Relaxed structures: Pn-3m Cu2O(110) on Pnma Sr3SiO(100)

3 cells of Cu2O(110) on 1 of Sr3SiO(100), with [1-11] along [001]; the film is strained by −3.0% and −3.2% in the plane and +5.1% along its normal. The learned potential PET-MAD placed the film on the substrate, for up to three pairs of terminations. DFT then relaxed up to 6 Å on each side of the interface, with the rest of the substrate held and the rest of the film rigid, and the same atoms of each slab alone.

The interface (96 Cu, 62 O, 14 Si and 42 Sr atoms), relaxed in r2SCAN+rVV10:
214
Lattice="7.1204 0 0 0 10.0566 0 0 0 64" pbc="T T F"
Sr 1.285 0.062 7.747
Sr 1.285 4.967 7.746
Sr 3.932 2.515 8.817
O 3.379 0.053 9.038
O 3.379 4.97 9.036
Sr 3.501 7.544 9.063
Si 0.223 7.542 9.179
Si 0.118 2.514 9.293
Sr 5.576 5.193 10.484
Sr 5.574 9.891 10.485
Sr 2.043 0.248 11.1
Sr 2.043 4.779 11.099
Si 3.635 7.543 12.451
O 7.112 0.012 12.595
Sr 6.735 2.515 12.582
O 7.113 5.014 12.594
Sr 0.329 7.543 12.566
Si 3.574 2.515 12.755
Sr 5.162 5.318 14.171
Sr 5.162 9.767 14.171
Sr 1.602 0.29 14.525
Sr 1.602 4.738 14.525
Si 7.096 7.543 16.008
O 3.56 0 16.125
Sr 3.958 2.514 16.08
O 3.56 5.028 16.125
Si 0.025 2.514 16.242
Sr 3.163 7.543 16.169
Sr 5.519 5.318 17.725
Sr 5.519 9.767 17.725
Sr 1.958 0.29 18.078
Sr 1.958 4.738 18.078
Sr 6.723 2.514 19.634
Si 3.585 7.543 19.561
O 0 0 19.678
O 0 5.028 19.678
Sr 0.398 7.543 19.723
Si 3.535 2.514 19.795
Sr 5.162 5.318 21.278
Sr 5.162 9.767 21.278
Sr 1.602 0.29 21.632
Sr 1.602 4.738 21.632
Si 7.096 7.543 23.115
O 3.56 0 23.232
Sr 3.958 2.514 23.188
O 3.56 5.028 23.232
Si 0.025 2.514 23.349
Sr 3.163 7.543 23.276
Sr 5.519 5.318 24.832
Sr 5.519 9.767 24.832
Sr 1.958 0.29 25.186
Sr 1.958 4.738 25.186
Si 3.539 7.493 26.611
O 0.01 5.072 26.733
Sr 0.323 7.575 26.679
O 0.017 10.045 26.815
Si 3.573 2.504 26.91
Sr 6.846 2.51 26.85
Sr 5.052 9.708 28.32
Sr 5.186 5.242 28.423
Sr 1.777 5.111 28.531
Sr 1.6 0.023 28.936
Si 6.886 7.515 30.021
Si 0.096 2.871 30.149
O 3.51 5.074 30.324
O 3.728 9.998 30.299
Sr 3.562 2.422 30.445
Sr 3.339 7.568 31.009
Cu 1.765 4.576 31.279
Sr 5.741 0.248 31.882
Sr 5.638 5.054 31.891
Cu 0.626 7.711 32.038
Cu 0.761 2.686 32.278
O 4.145 1.896 33.115
O 2.023 8.402 33.281
O 3.419 5.453 33.362
Cu 3.45 3.579 33.507
Cu 1.577 5.426 33.605
Cu 1.388 0.03 33.705
O 0.425 1.586 33.797
O 5.525 8.867 33.761
O 6.872 5.468 33.883
Cu 6.237 7.195 34.002
Cu 3.724 8.659 33.967
Cu 5.772 2.348 34.136
Cu 3.619 1.205 34.792
Cu 3.797 6.181 35.022
Cu 1.505 7.814 34.999
Cu 1.218 2.658 35.077
Cu 6.175 4.578 35.29
Cu 6.157 9.593 35.298
O 3.39 0.529 36.545
O 1.804 3.632 36.549
Cu 3.62 3.723 36.616
Cu 1.373 5.415 36.648
O 4.306 7.004 36.624
O 0.883 7.184 36.637
Cu 3.821 8.789 36.628
Cu 1.566 0.401 36.669
Cu 6.132 2.075 36.724
Cu 6.154 7.101 36.699
O 6.856 0.392 36.751
O 5.436 3.765 36.753
Cu 3.784 1.238 38.213
Cu 1.411 2.915 38.212
Cu 6.157 4.59 38.213
Cu 3.784 6.267 38.212
Cu 1.41 7.942 38.213
Cu 6.157 9.619 38.212
Cu 1.408 0.401 39.789
O 4.33 2.008 39.788
O 0.863 2.147 39.788
Cu 6.157 2.079 39.787
Cu 3.782 3.753 39.789
Cu 1.41 5.431 39.787
O 6.703 5.361 39.788
O 3.237 5.499 39.788
Cu 6.155 7.105 39.789
O 1.956 8.713 39.788
Cu 3.783 8.784 39.787
O 5.61 8.852 39.788
Cu 3.784 1.239 41.364
Cu 1.41 2.914 41.365
Cu 6.157 4.591 41.364
Cu 3.784 6.266 41.365
Cu 1.411 7.943 41.364
Cu 6.157 9.618 41.365
O 6.703 0.332 42.941
Cu 1.41 0.403 42.94
O 3.237 0.471 42.941
Cu 6.155 2.077 42.942
O 1.956 3.684 42.941
Cu 3.783 3.755 42.94
O 5.61 3.823 42.941
Cu 1.408 5.429 42.942
O 4.33 7.037 42.941
Cu 6.157 7.107 42.94
O 0.863 7.176 42.941
Cu 3.782 8.781 42.942
Cu 3.784 1.238 44.518
Cu 1.411 2.915 44.516
Cu 6.157 4.59 44.518
Cu 3.784 6.267 44.516
Cu 1.41 7.942 44.518
Cu 6.157 9.619 44.516
Cu 1.408 0.401 46.094
O 4.33 2.008 46.093
O 0.863 2.147 46.093
Cu 6.157 2.079 46.092
Cu 3.782 3.753 46.094
Cu 1.41 5.431 46.092
O 6.703 5.361 46.093
O 3.237 5.499 46.093
Cu 6.155 7.105 46.094
O 1.956 8.713 46.093
Cu 3.783 8.784 46.092
O 5.61 8.852 46.093
Cu 3.784 1.239 47.669
Cu 1.41 2.914 47.67
Cu 6.157 4.591 47.669
Cu 3.784 6.266 47.67
Cu 1.411 7.943 47.669
Cu 6.157 9.618 47.67
O 6.703 0.332 49.246
Cu 1.41 0.403 49.245
O 3.237 0.471 49.246
Cu 6.155 2.077 49.246
O 1.956 3.684 49.246
Cu 3.783 3.755 49.245
O 5.61 3.823 49.246
Cu 1.408 5.429 49.246
O 4.33 7.037 49.246
Cu 6.157 7.107 49.245
O 0.863 7.176 49.246
Cu 3.782 8.781 49.246
Cu 3.784 1.238 50.823
Cu 1.411 2.915 50.821
Cu 6.157 4.59 50.823
Cu 3.784 6.267 50.821
Cu 1.41 7.942 50.823
Cu 6.157 9.619 50.821
Cu 1.425 0.417 52.394
O 4.325 2.013 52.382
Cu 6.156 2.099 52.391
O 0.867 2.163 52.395
Cu 3.798 3.769 52.394
O 6.698 5.366 52.382
Cu 1.409 5.451 52.391
O 3.241 5.515 52.395
Cu 6.172 7.121 52.394
O 1.951 8.718 52.382
Cu 3.783 8.803 52.391
O 5.614 8.867 52.395
Cu 3.702 1.135 53.879
Cu 6.076 4.487 53.879
Cu 1.329 7.839 53.879
Cu 1.431 2.965 53.965
Cu 3.804 6.317 53.965
Cu 6.178 9.669 53.965
Cu 1.4 0.62 55.343
Cu 6.339 2.162 55.348
Cu 3.774 3.972 55.343
Cu 1.592 5.515 55.348
Cu 6.147 7.324 55.343
Cu 3.965 8.867 55.348
O 6.738 0.412 55.498
O 1.991 3.764 55.498
O 4.364 7.117 55.498
O 3.227 0.486 55.573
O 5.6 3.839 55.573
O 0.853 7.191 55.573
Cu 4.222 1.886 56.307
Cu 6.596 5.238 56.307
Cu 1.849 8.59 56.307

The strained slab of Pn-3m Cu2O(110) alone (96 Cu and 48 O atoms), relaxed in r2SCAN+rVV10:
144
Lattice="7.1204 0 0 0 10.0566 0 0 0 38.4" pbc="T T F"
Cu 6.317 0.159 7.434
Cu 1.897 3.447 7.42
Cu 4.417 7.128 7.601
O 3.44 5.649 8.034
O 5.482 8.657 8.034
O 4.279 2.145 8.197
O 0.76 2.191 8.166
O 1.898 8.84 8.238
Cu 1.373 0.486 8.324
Cu 6.07 2.297 8.311
Cu 4.01 3.927 8.257
O 6.968 5.369 8.259
Cu 1.626 5.608 8.287
Cu 6.58 7.139 8.531
Cu 3.678 9.156 8.555
Cu 3.777 1.36 9.773
Cu 1.304 2.807 9.848
Cu 6.307 4.63 9.781
Cu 3.787 6.171 9.821
Cu 1.449 8.041 9.805
Cu 5.995 9.386 9.771
O 6.641 0.269 11.26
Cu 1.359 0.415 11.311
O 3.201 0.515 11.325
Cu 6.158 2.045 11.305
O 2.002 3.663 11.328
Cu 3.831 3.767 11.32
O 5.663 3.819 11.317
Cu 1.486 5.421 11.338
O 4.346 7.066 11.342
Cu 6.186 7.107 11.312
O 0.906 7.158 11.338
Cu 3.772 8.818 11.296
Cu 3.804 1.24 12.895
Cu 1.431 2.917 12.894
Cu 6.178 4.593 12.895
Cu 3.804 6.269 12.894
Cu 1.431 7.945 12.895
Cu 6.178 9.621 12.894
Cu 1.429 0.403 14.472
O 4.35 2.011 14.471
O 0.884 2.15 14.471
Cu 6.177 2.081 14.47
Cu 3.802 3.755 14.472
Cu 1.43 5.434 14.47
O 6.724 5.363 14.471
O 3.257 5.502 14.471
Cu 6.176 7.107 14.472
O 1.977 8.715 14.471
Cu 3.804 8.786 14.47
O 5.631 8.854 14.471
Cu 3.804 1.241 16.047
Cu 1.431 2.916 16.048
Cu 6.178 4.593 16.047
Cu 3.804 6.269 16.048
Cu 1.431 7.945 16.047
Cu 6.178 9.621 16.048
O 6.724 0.335 17.623
Cu 1.43 0.405 17.622
O 3.257 0.473 17.623
Cu 6.176 2.079 17.624
O 1.977 3.687 17.623
Cu 3.804 3.757 17.622
O 5.631 3.826 17.623
Cu 1.429 5.431 17.624
O 4.35 7.039 17.623
Cu 6.177 7.11 17.622
O 0.884 7.178 17.623
Cu 3.802 8.784 17.624
Cu 3.804 1.24 19.2
Cu 1.431 2.917 19.199
Cu 6.178 4.593 19.2
Cu 3.804 6.269 19.199
Cu 1.431 7.945 19.2
Cu 6.178 9.621 19.199
Cu 1.429 0.403 20.777
O 4.35 2.011 20.776
O 0.884 2.15 20.776
Cu 6.177 2.081 20.775
Cu 3.802 3.755 20.777
Cu 1.43 5.434 20.775
O 6.724 5.363 20.776
O 3.257 5.502 20.776
Cu 6.176 7.107 20.777
O 1.977 8.715 20.776
Cu 3.804 8.786 20.775
O 5.631 8.854 20.776
Cu 3.804 1.241 22.352
Cu 1.431 2.916 22.353
Cu 6.178 4.593 22.352
Cu 3.804 6.269 22.353
Cu 1.431 7.945 22.352
Cu 6.178 9.621 22.353
O 6.724 0.335 23.928
Cu 1.43 0.405 23.927
O 3.257 0.473 23.928
Cu 6.176 2.079 23.929
O 1.977 3.687 23.928
Cu 3.804 3.757 23.927
O 5.631 3.826 23.928
Cu 1.429 5.431 23.929
O 4.35 7.039 23.928
Cu 6.177 7.11 23.927
O 0.884 7.178 23.928
Cu 3.802 8.784 23.929
Cu 3.804 1.24 25.505
Cu 1.431 2.917 25.504
Cu 6.178 4.593 25.505
Cu 3.804 6.269 25.504
Cu 1.431 7.945 25.505
Cu 6.178 9.621 25.504
Cu 1.445 0.419 27.077
O 4.345 2.016 27.065
Cu 6.176 2.101 27.073
O 0.888 2.165 27.077
Cu 3.819 3.771 27.077
O 6.718 5.368 27.065
Cu 1.43 5.453 27.073
O 3.261 5.517 27.077
Cu 6.192 7.123 27.077
O 1.972 8.72 27.065
Cu 3.803 8.806 27.073
O 5.635 8.869 27.077
Cu 3.723 1.137 28.561
Cu 1.451 2.967 28.647
Cu 6.096 4.489 28.561
Cu 3.825 6.319 28.647
Cu 1.349 7.841 28.561
Cu 6.198 9.672 28.647
Cu 1.421 0.622 30.025
Cu 6.359 2.165 30.031
Cu 3.794 3.974 30.025
Cu 1.612 5.517 30.031
Cu 6.168 7.327 30.025
Cu 3.986 8.869 30.031
O 6.758 0.414 30.181
O 2.011 3.767 30.181
O 4.385 7.119 30.181
O 3.247 0.489 30.255
O 5.621 3.841 30.255
O 0.874 7.193 30.255
Cu 4.243 1.888 30.99
Cu 6.616 5.24 30.99
Cu 1.87 8.592 30.99
